Relaxed structures from a DFT study of Cl on S's site in free-standing monolayer MoSSe (Janus 2H)

They can include metastable forms and reference structures, such as a clean host or a free molecule. Learned potentials proposed many of the starting structures, and made any amorphous part.

A slab (ClMo36S35Se36, charge -2, net moment 3 μB), relaxed in r2SCAN+rVV10:
108
Lattice="19.4219 0 0 -9.7109 16.8198 0 0 0 19" pbc="T T F"
Se 3.256 1.858 7.838
Se 6.475 1.87 7.832
Se 9.713 1.865 7.828
Se 12.95 1.869 7.833
Se 16.17 1.858 7.836
Se -1.611 4.685 7.841
Se 1.621 4.693 7.838
Se 4.857 4.672 7.839
Se 8.091 4.67 7.832
Se 11.335 4.67 7.831
Se 14.572 4.67 7.841
Se -3.235 7.471 7.832
Se 0.001 7.473 7.836
Se 3.24 7.474 7.831
Se 6.472 7.473 7.831
Se 9.712 7.475 7.836
Se 12.953 7.472 7.832
Se -4.851 10.28 7.827
Se -1.619 10.278 7.827
Se 1.62 10.279 7.826
Se 4.854 10.281 7.827
Se 8.095 10.283 7.831
Se 11.33 10.283 7.832
Se -6.476 13.084 7.832
Se -3.237 13.081 7.827
Se -0.001 13.081 7.829
Se 3.237 13.08 7.827
Se 6.476 13.082 7.834
Se 9.712 13.086 7.841
Se -8.077 15.883 7.842
Se -4.856 15.887 7.837
Se -1.617 15.885 7.826
Se 1.618 15.885 7.827
Se 4.858 15.885 7.838
Se 8.077 15.877 7.837
Se 0.005 1.871 7.984
Mo 4.869 2.794 9.536
Mo 8.098 2.801 9.521
Mo 11.326 2.803 9.521
Mo 14.559 2.789 9.537
Mo -3.229 5.618 9.535
Mo 0.005 5.626 9.542
Mo 3.237 5.622 9.536
Mo 6.477 5.607 9.523
Mo 9.714 5.6 9.521
Mo 12.948 5.605 9.523
Mo -4.854 8.415 9.52
Mo -1.618 8.419 9.522
Mo 1.62 8.422 9.522
Mo 4.857 8.414 9.52
Mo 8.089 8.414 9.521
Mo 11.335 8.412 9.521
Mo -6.469 11.21 9.52
Mo -3.233 11.215 9.517
Mo 0.002 11.21 9.516
Mo 3.233 11.214 9.517
Mo 6.473 11.208 9.52
Mo 9.711 11.212 9.523
Mo -8.078 14.016 9.536
Mo -4.847 14.011 9.522
Mo -1.619 14.018 9.517
Mo 1.619 14.015 9.517
Mo 4.846 14.012 9.523
Mo 8.077 14.016 9.537
Mo -6.455 16.812 9.543
Mo -3.225 16.813 9.522
Mo 0 16.815 9.517
Mo 3.229 16.812 9.522
Mo 6.46 16.811 9.543
Mo 1.74 2.874 9.563
Mo 17.685 2.856 9.563
Mo 9.7 16.69 9.564
S 6.493 1.862 11.048
S 9.713 1.863 11.041
S 12.932 1.86 11.048
S 4.864 4.676 11.046
S 8.095 4.67 11.042
S 11.331 4.67 11.043
S 14.564 4.674 11.045
S -3.238 7.491 11.047
S 0.001 7.499 11.049
S 3.241 7.494 11.048
S 6.474 7.477 11.042
S 9.712 7.475 11.038
S 12.952 7.476 11.041
S -4.85 10.281 11.04
S -1.617 10.286 11.041
S 1.619 10.286 11.043
S 4.852 10.281 11.04
S 8.092 10.28 11.043
S 11.332 10.28 11.041
S -6.46 13.072 11.048
S -3.229 13.078 11.042
S 0 13.081 11.036
S 3.229 13.077 11.042
S 6.459 13.07 11.048
S 9.711 13.077 11.045
S -4.833 15.873 11.049
S -1.61 15.88 11.043
S 1.612 15.879 11.042
S 4.836 15.873 11.049
S 16.136 1.848 11.085
S 3.289 1.853 11.08
S -1.624 4.715 11.074
S 1.632 4.725 11.081
S -8.058 15.857 11.075
S 8.052 15.852 11.085
Cl 0.004 1.871 11.174

A slab (ClMo36S35Se36, charge -2, net moment 1 μB), relaxed in r2SCAN+rVV10:
108
Lattice="19.4219 0 0 -9.7109 16.8198 0 0 0 19" pbc="T T F"
Se 3.252 1.862 7.817
Se 6.477 1.867 7.819
Se 9.711 1.869 7.812
Se 12.944 1.872 7.817
Se 16.167 1.872 7.82
Se -1.631 4.688 7.815
Se 1.606 4.659 7.841
Se 4.85 4.666 7.822
Se 8.089 4.672 7.814
Se 11.327 4.675 7.813
Se 14.562 4.676 7.822
Se -3.24 7.48 7.818
Se 0 7.472 7.82
Se 3.234 7.467 7.819
Se 6.473 7.474 7.814
Se 9.709 7.478 7.814
Se 12.946 7.479 7.813
Se -4.854 10.281 7.812
Se -1.616 10.279 7.813
Se 1.621 10.276 7.813
Se 4.858 10.279 7.815
Se 8.095 10.284 7.815
Se 11.329 10.284 7.815
Se -6.469 13.082 7.82
Se -3.23 13.08 7.811
Se 0.005 13.08 7.812
Se 3.242 13.082 7.814
Se 6.482 13.09 7.819
Se 9.715 13.092 7.825
Se -8.076 15.874 7.813
Se -4.848 15.882 7.821
Se -1.613 15.882 7.81
Se 1.62 15.885 7.812
Se 4.859 15.889 7.82
Se 8.097 15.904 7.843
Se -0.018 1.874 7.92
Mo 16.156 0.018 9.523
Mo 1.711 2.786 9.53
Mo 4.863 2.793 9.515
Mo 8.099 2.803 9.503
Mo 11.322 2.807 9.501
Mo 14.555 2.802 9.514
Mo 17.696 2.872 9.526
Mo -3.238 5.619 9.514
Mo -0.033 5.621 9.522
Mo 3.242 5.605 9.515
Mo 6.472 5.605 9.503
Mo 9.709 5.607 9.5
Mo 12.938 5.613 9.504
Mo -4.861 8.418 9.502
Mo -1.613 8.417 9.506
Mo 1.615 8.413 9.504
Mo 4.859 8.408 9.502
Mo 8.089 8.414 9.502
Mo 11.33 8.414 9.5
Mo -6.468 11.209 9.505
Mo -3.235 11.215 9.5
Mo 0.005 11.212 9.5
Mo 3.235 11.214 9.502
Mo 6.478 11.213 9.502
Mo 9.712 11.217 9.505
Mo -8.077 14.02 9.517
Mo -4.839 14.012 9.504
Mo -1.614 14.016 9.5
Mo 1.622 14.015 9.499
Mo 4.852 14.019 9.505
Mo 8.096 14.015 9.516
Mo -9.642 16.741 9.532
Mo -6.462 16.811 9.521
Mo -3.224 16.811 9.503
Mo 0 16.818 9.5
Mo 3.234 16.814 9.506
S 6.49 1.861 11.025
S 9.713 1.866 11.021
S 12.93 1.867 11.024
S 1.622 4.677 11.021
S 4.862 4.67 11.027
S 8.093 4.674 11.021
S 11.323 4.674 11.021
S 14.553 4.682 11.023
S -3.243 7.493 11.024
S 0 7.49 11.032
S 3.238 7.481 11.024
S 6.473 7.475 11.021
S 9.71 7.477 11.019
S 12.944 7.482 11.022
S -4.85 10.281 11.022
S -1.616 10.286 11.022
S 1.619 10.281 11.022
S 4.857 10.279 11.019
S 8.093 10.281 11.022
S 11.33 10.279 11.022
S -6.457 13.074 11.025
S -3.226 13.077 11.023
S 0.005 13.081 11.019
S 3.236 13.081 11.022
S 6.47 13.079 11.025
S 9.718 13.081 11.027
S -4.833 15.875 11.029
S -1.609 15.881 11.023
S 1.614 15.881 11.022
S 4.842 15.88 11.032
S 8.09 15.882 11.022
S 3.284 1.847 11.061
S 16.14 1.874 11.052
S -1.645 4.713 11.057
S -8.045 15.855 11.069
Cl -0.02 1.879 11.19

A slab (ClMo36S35Se36, charge -2, net moment 3 μB), relaxed in r2SCAN+rVV10:
108
Lattice="19.4219 0 0 -9.7109 16.8198 0 0 0 19" pbc="T T F"
Se 3.258 1.857 7.8
Se 6.477 1.865 7.811
Se 9.711 1.866 7.807
Se 12.943 1.871 7.812
Se 16.165 1.873 7.815
Se 1.603 4.643 7.841
Se -1.633 4.686 7.814
Se 4.846 4.663 7.817
Se 8.088 4.671 7.809
Se 11.326 4.673 7.807
Se 14.559 4.675 7.816
Se -3.242 7.477 7.811
Se -0.001 7.465 7.817
Se 3.231 7.465 7.81
Se 6.469 7.472 7.81
Se 9.706 7.477 7.806
Se 12.944 7.476 7.807
Se -4.854 10.278 7.807
Se -1.614 10.276 7.808
Se 1.621 10.273 7.808
Se 4.856 10.278 7.808
Se 8.093 10.283 7.81
Se 11.327 10.282 7.809
Se -6.469 13.08 7.812
Se -3.229 13.077 7.805
Se 0.006 13.078 7.805
Se 3.243 13.082 7.809
Se 6.48 13.091 7.81
Se 9.713 13.093 7.818
Se -8.072 15.871 7.799
Se -4.844 15.878 7.814
Se -1.61 15.88 7.805
Se 1.623 15.882 7.808
Se 4.863 15.891 7.818
Se 8.109 15.912 7.841
Se -0.026 1.882 7.903
Mo 16.159 0.025 9.52
Mo 1.714 2.748 9.522
Mo 4.861 2.785 9.508
Mo 8.095 2.797 9.498
Mo 11.322 2.806 9.496
Mo 14.549 2.8 9.511
Mo 17.689 2.869 9.525
Mo -3.243 5.622 9.511
Mo -0.036 5.615 9.52
Mo 3.241 5.609 9.507
Mo 6.47 5.603 9.498
Mo 9.71 5.609 9.495
Mo 12.935 5.613 9.5
Mo -1.619 8.413 9.501
Mo 1.618 8.409 9.5
Mo 4.852 8.406 9.496
Mo 8.09 8.411 9.496
Mo 11.326 8.409 9.494
Mo 14.56 8.414 9.496
Mo -6.468 11.213 9.498
Mo -3.233 11.212 9.494
Mo 0.006 11.213 9.495
Mo 3.236 11.213 9.497
Mo 6.475 11.217 9.496
Mo 9.711 11.217 9.499
Mo -8.075 14.019 9.508
Mo -4.841 14.005 9.497
Mo -1.611 14.011 9.494
Mo 1.621 14.01 9.495
Mo 4.855 14.016 9.5
Mo 8.092 14.011 9.507
Mo -9.615 16.763 9.522
Mo -6.462 16.812 9.51
Mo -3.22 16.812 9.497
Mo 0.002 16.816 9.495
Mo 3.234 16.818 9.502
S 6.488 1.858 11.02
S 9.711 1.864 11.016
S 12.928 1.867 11.022
S 1.622 4.657 11.006
S 4.857 4.667 11.02
S 8.092 4.671 11.015
S 11.321 4.673 11.017
S 14.549 4.681 11.021
S -3.246 7.493 11.022
S -0.002 7.487 11.027
S 3.236 7.477 11.021
S 6.471 7.474 11.015
S 9.708 7.477 11.014
S 12.942 7.481 11.017
S -4.851 10.28 11.016
S -1.615 10.283 11.018
S 1.619 10.278 11.017
S 4.856 10.278 11.014
S 8.091 10.281 11.015
S 11.33 10.278 11.015
S -6.458 13.074 11.02
S -3.226 13.075 11.017
S 0.005 13.078 11.016
S 3.237 13.08 11.018
S 6.471 13.081 11.021
S 9.716 13.082 11.02
S -4.833 15.872 11.019
S -1.608 15.878 11.017
S 1.616 15.878 11.018
S 4.844 15.881 11.027
S 8.107 15.889 11.006
S 3.29 1.834 11.066
S 16.135 1.874 11.055
S -1.649 4.712 11.055
S -8.036 15.855 11.067
Cl -0.042 1.893 11.201

A slab (ClMo36S35Se36, charge -2, net moment 1 μB), relaxed in HSE06:
108
Lattice="19.289 0 0 -9.6445 16.7047 0 0 0 19" pbc="T T F"
Se 3.244 1.838 7.828
Se 6.437 1.85 7.838
Se 9.644 1.855 7.83
Se 12.849 1.86 7.837
Se 16.043 1.864 7.841
Se 4.81 4.628 7.847
Se 8.03 4.639 7.834
Se 11.244 4.644 7.833
Se 14.454 4.648 7.844
Se -1.63 4.663 7.842
Se -3.223 7.432 7.837
Se -0.004 7.419 7.84
Se 3.207 7.409 7.838
Se 6.424 7.42 7.836
Se 9.638 7.428 7.834
Se 12.852 7.429 7.833
Se -4.822 10.21 7.83
Se -1.604 10.207 7.83
Se 1.61 10.202 7.834
Se 4.824 10.207 7.835
Se 8.038 10.216 7.836
Se 11.249 10.216 7.834
Se -6.42 12.989 7.838
Se -3.205 12.987 7.828
Se 0.008 12.988 7.829
Se 3.222 12.993 7.834
Se 6.439 13.007 7.838
Se 9.649 13.009 7.846
Se -8.007 15.76 7.829
Se -4.804 15.766 7.839
Se -1.598 15.771 7.828
Se 1.61 15.775 7.83
Se 4.825 15.783 7.84
Se -0.021 1.868 7.947
Se 1.579 4.613 7.874
Se 8.046 15.815 7.874
Mo 16.028 0.035 9.539
Mo 1.73 2.729 9.549
Mo 4.835 2.76 9.529
Mo 8.044 2.78 9.515
Mo 11.239 2.787 9.512
Mo 14.441 2.785 9.528
Mo 17.546 2.862 9.549
Mo -3.228 5.59 9.528
Mo -0.053 5.591 9.539
Mo 3.212 5.566 9.527
Mo 6.425 5.563 9.516
Mo 9.637 5.569 9.511
Mo 12.842 5.578 9.517
Mo 4.819 8.349 9.513
Mo -1.608 8.362 9.517
Mo 1.604 8.351 9.517
Mo 8.031 8.356 9.514
Mo 11.248 8.359 9.512
Mo 14.458 8.362 9.512
Mo -6.423 11.132 9.515
Mo -3.211 11.136 9.509
Mo 0.004 11.135 9.509
Mo 3.214 11.137 9.513
Mo 6.431 11.141 9.513
Mo 9.647 11.143 9.516
Mo -8.01 13.921 9.529
Mo -4.802 13.909 9.514
Mo -1.599 13.915 9.51
Mo 1.61 13.918 9.51
Mo 4.822 13.924 9.516
Mo 8.039 13.923 9.527
Mo -9.537 16.626 9.549
Mo -6.4 16.688 9.535
Mo -3.195 16.692 9.515
Mo 0.002 16.702 9.509
Mo 3.207 16.7 9.517
S 6.452 1.843 11.031
S 9.645 1.85 11.026
S 12.832 1.854 11.03
S 1.601 4.631 11.019
S 4.824 4.631 11.03
S 8.035 4.64 11.027
S 11.238 4.643 11.026
S 14.443 4.654 11.03
S -3.227 7.449 11.03
S -0.006 7.444 11.04
S 3.213 7.426 11.03
S 6.424 7.422 11.024
S 9.64 7.427 11.023
S 12.851 7.435 11.026
S -4.817 10.21 11.026
S -1.605 10.217 11.026
S 1.607 10.209 11.025
S 4.823 10.208 11.023
S 8.036 10.214 11.024
S 11.251 10.211 11.027
S -6.407 12.979 11.031
S -3.2 12.984 11.026
S 0.007 12.988 11.023
S 3.214 12.992 11.025
S 6.427 12.994 11.03
S 9.652 12.995 11.031
S -4.786 15.755 11.036
S -1.593 15.768 11.026
S 1.601 15.77 11.026
S 4.802 15.771 11.041
S 8.041 15.786 11.019
S 3.285 1.814 11.087
S 16.005 1.864 11.071
S -1.649 4.696 11.07
S -7.965 15.737 11.086
Cl -0.038 1.878 11.172

A slab (ClMo36S35Se36, charge +1), relaxed in HSE06:
108
Lattice="19.289 0 0 -9.6445 16.7047 0 0 0 19" pbc="T T F"
Se 6.428 1.86 7.848
Se 9.645 1.858 7.842
Se 12.861 1.86 7.848
Se 8.037 4.642 7.843
Se 11.252 4.642 7.843
Se -3.216 7.422 7.848
Se 3.217 7.422 7.848
Se 6.431 7.424 7.843
Se 9.645 7.425 7.841
Se 12.858 7.424 7.843
Se -4.824 10.208 7.842
Se -1.608 10.205 7.843
Se 1.608 10.205 7.843
Se 4.824 10.208 7.842
Se 8.039 10.208 7.843
Se 11.251 10.208 7.843
Se -6.433 12.993 7.848
Se -3.218 12.995 7.843
Se 0 12.993 7.841
Se 3.219 12.995 7.843
Se 6.434 12.993 7.848
Se -1.61 15.78 7.843
Se 1.611 15.78 7.843
Se 0 1.857 7.924
Se 3.207 1.87 7.869
Se 16.082 1.87 7.869
Se -1.615 4.627 7.869
Se 1.616 4.627 7.869
Se 4.823 4.641 7.854
Se 14.466 4.641 7.854
Se 0 7.413 7.853
Se 9.645 12.992 7.854
Se -8.053 15.777 7.869
Se -4.832 15.783 7.854
Se 4.833 15.783 7.854
Se 8.053 15.777 7.869
Mo 3.205 0.006 9.545
Mo 6.428 0.004 9.53
Mo 9.645 0.002 9.524
Mo 12.861 0.004 9.53
Mo 16.084 0.006 9.545
Mo 4.829 2.787 9.543
Mo 8.039 2.787 9.527
Mo 11.25 2.787 9.527
Mo 14.46 2.787 9.543
Mo -3.22 5.574 9.543
Mo 0 5.558 9.545
Mo 3.22 5.574 9.543
Mo 6.434 5.571 9.531
Mo 9.645 5.57 9.525
Mo 12.856 5.571 9.531
Mo -1.609 8.35 9.53
Mo 1.609 8.35 9.53
Mo 4.825 8.353 9.527
Mo 8.038 8.352 9.525
Mo 11.251 8.352 9.525
Mo 14.464 8.353 9.527
Mo -3.216 11.136 9.524
Mo 0 11.136 9.524
Mo 3.216 11.136 9.524
Mo 6.431 11.134 9.527
Mo 9.645 11.133 9.531
Mo 12.858 11.134 9.527
Mo -4.825 13.921 9.53
Mo -1.609 13.922 9.524
Mo 1.609 13.922 9.524
Mo 4.826 13.921 9.53
Mo 8.036 13.914 9.543
Mo 11.254 13.914 9.543
Mo 1.633 2.799 9.569
Mo 17.656 2.799 9.569
Mo 9.645 16.676 9.569
S 6.442 1.857 11.049
S 9.645 1.857 11.042
S 12.847 1.857 11.049
S 8.042 4.643 11.044
S 11.248 4.643 11.044
S -3.221 7.436 11.049
S 0 7.427 11.049
S 3.221 7.436 11.049
S 6.434 7.428 11.044
S 9.645 7.425 11.042
S 12.856 7.428 11.044
S -4.822 10.209 11.042
S -1.608 10.21 11.041
S 1.608 10.21 11.041
S 4.823 10.209 11.042
S 8.037 10.204 11.044
S 11.253 10.204 11.044
S -6.423 12.982 11.049
S -3.214 12.992 11.041
S 0 12.993 11.039
S 3.214 12.992 11.041
S 6.424 12.982 11.049
S -4.82 15.776 11.049
S -1.606 15.777 11.041
S 1.606 15.777 11.041
S 4.821 15.776 11.049
S 3.24 1.858 11.066
S 16.049 1.858 11.067
S 4.835 4.648 11.056
S 14.454 4.648 11.056
S -1.621 4.662 11.066
S 1.621 4.662 11.066
S 9.645 12.978 11.056
S -8.025 15.755 11.066
S 8.026 15.755 11.067
Cl 0 1.857 11.159

A slab (ClMo36S35Se36, net moment 1 μB), relaxed in HSE06:
108
Lattice="19.289 0 0 -9.6445 16.7047 0 0 0 19" pbc="T T F"
Se 6.422 1.858 7.841
Se 9.642 1.858 7.834
Se 12.861 1.86 7.84
Se 4.815 4.636 7.849
Se 8.033 4.641 7.836
Se 11.252 4.642 7.836
Se 14.467 4.645 7.845
Se -1.62 4.659 7.838
Se -3.218 7.433 7.839
Se 0.001 7.421 7.846
Se 3.212 7.418 7.841
Se 6.428 7.421 7.835
Se 9.643 7.424 7.833
Se 12.859 7.426 7.834
Se -4.82 10.21 7.831
Se -1.605 10.21 7.832
Se 1.608 10.208 7.833
Se 4.822 10.206 7.834
Se 8.039 10.207 7.835
Se 11.253 10.207 7.834
Se -6.424 12.987 7.838
Se -3.213 12.995 7.832
Se 0.002 12.994 7.831
Se 3.217 12.993 7.834
Se 6.434 12.992 7.84
Se 9.649 12.991 7.845
Se -8.028 15.758 7.838
Se -4.826 15.78 7.846
Se -1.608 15.779 7.833
Se 1.609 15.779 7.834
Se 4.826 15.779 7.843
Se -0.032 1.838 7.934
Se 3.193 1.864 7.867
Se 16.071 1.857 7.863
Se 1.603 4.618 7.867
Se 8.036 15.774 7.862
Mo 6.433 0 9.521
Mo 9.643 0.001 9.516
Mo 12.856 -0.001 9.521
Mo 4.823 2.781 9.536
Mo 8.035 2.785 9.518
Mo 11.247 2.786 9.518
Mo 14.454 2.793 9.532
Mo -3.215 5.591 9.533
Mo -0.005 5.571 9.539
Mo 3.213 5.571 9.536
Mo 6.429 5.568 9.522
Mo 9.642 5.569 9.516
Mo 12.856 5.575 9.52
Mo -4.825 8.36 9.518
Mo -1.609 8.361 9.521
Mo 1.609 8.357 9.521
Mo 4.822 8.35 9.518
Mo 8.036 8.35 9.516
Mo 11.251 8.352 9.516
Mo -6.425 11.131 9.517
Mo -3.212 11.139 9.515
Mo 0.001 11.139 9.514
Mo 3.214 11.136 9.516
Mo 6.429 11.131 9.517
Mo 9.648 11.131 9.52
Mo -8.018 13.91 9.532
Mo -4.817 13.916 9.52
Mo -1.606 13.922 9.514
Mo 1.607 13.921 9.515
Mo 4.819 13.919 9.521
Mo 8.038 13.905 9.531
Mo -6.431 16.7 9.539
Mo 6.414 16.696 9.541
Mo 1.625 2.795 9.568
Mo -1.66 2.88 9.553
Mo -9.588 16.611 9.552
S 6.439 1.853 11.04
S 9.642 1.856 11.033
S 12.846 1.857 11.038
S 16.045 1.866 11.044
S 4.829 4.644 11.046
S 8.038 4.641 11.035
S 11.248 4.643 11.033
S 14.458 4.655 11.04
S -3.222 7.448 11.04
S 0 7.44 11.041
S 3.217 7.434 11.04
S 6.431 7.426 11.034
S 9.644 7.424 11.031
S 12.856 7.43 11.034
S -4.818 10.212 11.034
S -1.606 10.216 11.033
S 1.607 10.214 11.033
S 4.821 10.207 11.032
S 8.037 10.204 11.032
S 11.255 10.204 11.034
S -6.413 12.976 11.04
S -3.208 12.992 11.033
S 0.001 12.994 11.03
S 3.211 12.99 11.033
S 6.423 12.98 11.037
S 9.652 12.978 11.04
S 8.031 15.746 11.044
S -4.81 15.77 11.04
S -1.604 15.775 11.033
S 1.603 15.775 11.033
S 4.807 15.768 11.046
S 3.234 1.85 11.059
S -1.622 4.702 11.083
S 1.612 4.66 11.058
S -7.992 15.734 11.083
Cl -0.01 1.853 11.169

A slab (ClMo36S35Se36, net moment 1 μB), relaxed in HSE06:
108
Lattice="19.289 0 0 -9.6445 16.7047 0 0 0 19" pbc="T T F"
Se 6.423 1.858 7.842
Se 9.642 1.858 7.835
Se 12.861 1.86 7.84
Se 8.034 4.641 7.836
Se 11.252 4.642 7.836
Se 14.468 4.645 7.845
Se -1.619 4.659 7.837
Se -3.217 7.433 7.839
Se 0.002 7.421 7.847
Se 3.213 7.417 7.842
Se 6.428 7.421 7.837
Se 9.643 7.424 7.834
Se 12.859 7.426 7.834
Se -4.82 10.21 7.832
Se -1.605 10.21 7.833
Se 1.609 10.207 7.834
Se 4.823 10.205 7.835
Se 8.039 10.207 7.836
Se 11.253 10.207 7.834
Se -6.423 12.987 7.839
Se -3.212 12.994 7.833
Se 0.002 12.994 7.832
Se 3.217 12.993 7.835
Se 6.434 12.992 7.84
Se 9.65 12.99 7.845
Se -8.027 15.758 7.838
Se -4.825 15.78 7.847
Se -1.608 15.779 7.834
Se 1.609 15.779 7.835
Se 4.826 15.779 7.842
Se -0.031 1.838 7.934
Se 3.194 1.864 7.868
Se 16.072 1.857 7.862
Se 1.604 4.618 7.868
Se 4.816 4.636 7.85
Se 8.037 15.773 7.862
Mo 6.434 0 9.522
Mo 9.644 0 9.516
Mo 12.856 -0.002 9.521
Mo 4.824 2.781 9.537
Mo 8.036 2.785 9.519
Mo 11.247 2.786 9.518
Mo 14.454 2.793 9.531
Mo -3.214 5.591 9.532
Mo -0.004 5.571 9.539
Mo 3.213 5.571 9.537
Mo 6.43 5.568 9.523
Mo 9.643 5.569 9.517
Mo 12.857 5.575 9.52
Mo -4.824 8.36 9.518
Mo -1.609 8.36 9.521
Mo 1.609 8.356 9.522
Mo 4.823 8.35 9.519
Mo 8.037 8.35 9.517
Mo 11.251 8.352 9.516
Mo -6.424 11.131 9.518
Mo -3.211 11.139 9.515
Mo 0.002 11.138 9.515
Mo 3.215 11.136 9.516
Mo 6.429 11.131 9.518
Mo 9.649 11.13 9.52
Mo -8.017 13.91 9.532
Mo -4.816 13.916 9.521
Mo -1.605 13.921 9.515
Mo 1.607 13.921 9.516
Mo 4.819 13.919 9.521
Mo 8.039 13.905 9.531
Mo -6.43 16.7 9.539
Mo 6.415 16.695 9.54
Mo 1.626 2.795 9.568
Mo -1.659 2.882 9.551
Mo -9.589 16.612 9.552
S 6.439 1.853 11.041
S 9.643 1.856 11.033
S 12.847 1.857 11.037
S 16.046 1.866 11.043
S 4.829 4.644 11.047
S 8.039 4.641 11.035
S 11.249 4.643 11.033
S 14.459 4.654 11.04
S -3.221 7.447 11.04
S 0.001 7.439 11.041
S 3.217 7.434 11.041
S 6.431 7.426 11.036
S 9.644 7.424 11.032
S 12.857 7.43 11.034
S -4.817 10.211 11.034
S -1.605 10.216 11.034
S 1.608 10.213 11.034
S 4.821 10.207 11.033
S 8.038 10.204 11.033
S 11.256 10.203 11.034
S -6.413 12.976 11.04
S -3.207 12.991 11.034
S 0.001 12.993 11.031
S 3.211 12.99 11.034
S 6.424 12.981 11.037
S 9.653 12.978 11.04
S 8.031 15.746 11.044
S -4.81 15.77 11.041
S -1.603 15.775 11.034
S 1.604 15.775 11.034
S 4.808 15.768 11.046
S 3.234 1.85 11.059
S -1.622 4.701 11.083
S 1.612 4.66 11.059
S -7.993 15.734 11.082
Cl -0.008 1.85 11.168

A slab (ClMo36S35Se36, charge -1, net moment 2 μB), relaxed in HSE06:
108
Lattice="19.289 0 0 -9.6445 16.7047 0 0 0 19" pbc="T T F"
Se 3.241 1.843 7.832
Se 6.439 1.851 7.836
Se 9.643 1.854 7.83
Se 12.847 1.858 7.838
Se 16.04 1.86 7.845
Se 4.813 4.631 7.845
Se 8.031 4.64 7.833
Se 11.245 4.644 7.834
Se 14.454 4.647 7.844
Se -1.626 4.665 7.845
Se -3.222 7.433 7.837
Se -0.002 7.422 7.84
Se 3.21 7.413 7.838
Se 6.425 7.422 7.835
Se 9.639 7.429 7.833
Se 12.853 7.429 7.834
Se -4.821 10.211 7.83
Se -1.603 10.209 7.829
Se 1.611 10.205 7.832
Se 4.824 10.209 7.833
Se 8.038 10.215 7.835
Se 11.25 10.215 7.833
Se -6.42 12.988 7.836
Se -3.204 12.988 7.826
Se 0.007 12.989 7.827
Se 3.22 12.993 7.832
Se 6.437 13.005 7.838
Se 9.648 13.007 7.845
Se -8.01 15.761 7.83
Se -4.806 15.768 7.84
Se -1.598 15.771 7.827
Se 1.609 15.774 7.829
Se 4.823 15.781 7.842
Se -0.022 1.869 7.949
Se 1.586 4.618 7.869
Se 8.045 15.809 7.87
Mo 16.033 0.023 9.542
Mo 4.84 2.763 9.529
Mo 8.042 2.782 9.515
Mo 11.239 2.785 9.515
Mo 14.436 2.786 9.531
Mo -3.231 5.593 9.53
Mo -0.035 5.592 9.54
Mo 3.214 5.569 9.527
Mo 6.428 5.565 9.518
Mo 9.637 5.571 9.514
Mo 12.845 5.577 9.518
Mo -4.829 8.363 9.515
Mo -1.607 8.366 9.517
Mo 1.606 8.356 9.518
Mo 4.82 8.353 9.515
Mo 8.033 8.356 9.514
Mo 11.246 8.359 9.514
Mo -6.424 11.133 9.515
Mo -3.208 11.138 9.511
Mo 0.003 11.137 9.511
Mo 3.215 11.137 9.513
Mo 6.429 11.14 9.515
Mo 9.647 11.141 9.518
Mo -8.009 13.917 9.529
Mo -4.802 13.908 9.515
Mo -1.598 13.916 9.51
Mo 1.609 13.918 9.512
Mo 4.819 13.92 9.519
Mo 8.036 13.923 9.527
Mo -6.4 16.689 9.535
Mo -3.194 16.695 9.516
Mo 0.002 16.699 9.512
Mo 3.203 16.698 9.518
Mo 1.725 2.746 9.552
Mo 17.545 2.858 9.552
Mo -9.549 16.623 9.55
S 6.454 1.844 11.035
S 9.642 1.85 11.03
S 12.829 1.852 11.036
S 1.61 4.64 11.029
S 4.825 4.635 11.033
S 8.035 4.639 11.031
S 11.24 4.643 11.03
S 14.444 4.654 11.035
S -0.005 7.448 11.042
S 3.214 7.428 11.034
S 6.427 7.425 11.029
S 9.639 7.429 11.029
S 12.852 7.434 11.03
S -3.224 7.451 11.034
S -4.817 10.213 11.029
S -1.604 10.217 11.031
S 1.609 10.213 11.03
S 4.822 10.21 11.029
S 8.036 10.212 11.03
S 11.253 10.212 11.031
S -6.407 12.978 11.035
S -3.199 12.986 11.03
S 0.005 12.99 11.028
S 3.212 12.989 11.031
S 6.427 12.993 11.035
S 9.651 12.995 11.034
S -4.787 15.757 11.036
S -1.594 15.767 11.031
S 1.601 15.769 11.032
S 4.799 15.769 11.044
S 8.041 15.779 11.027
S 3.283 1.819 11.083
S 16.003 1.858 11.073
S -1.643 4.699 11.069
S -7.968 15.737 11.084
Cl -0.032 1.88 11.174
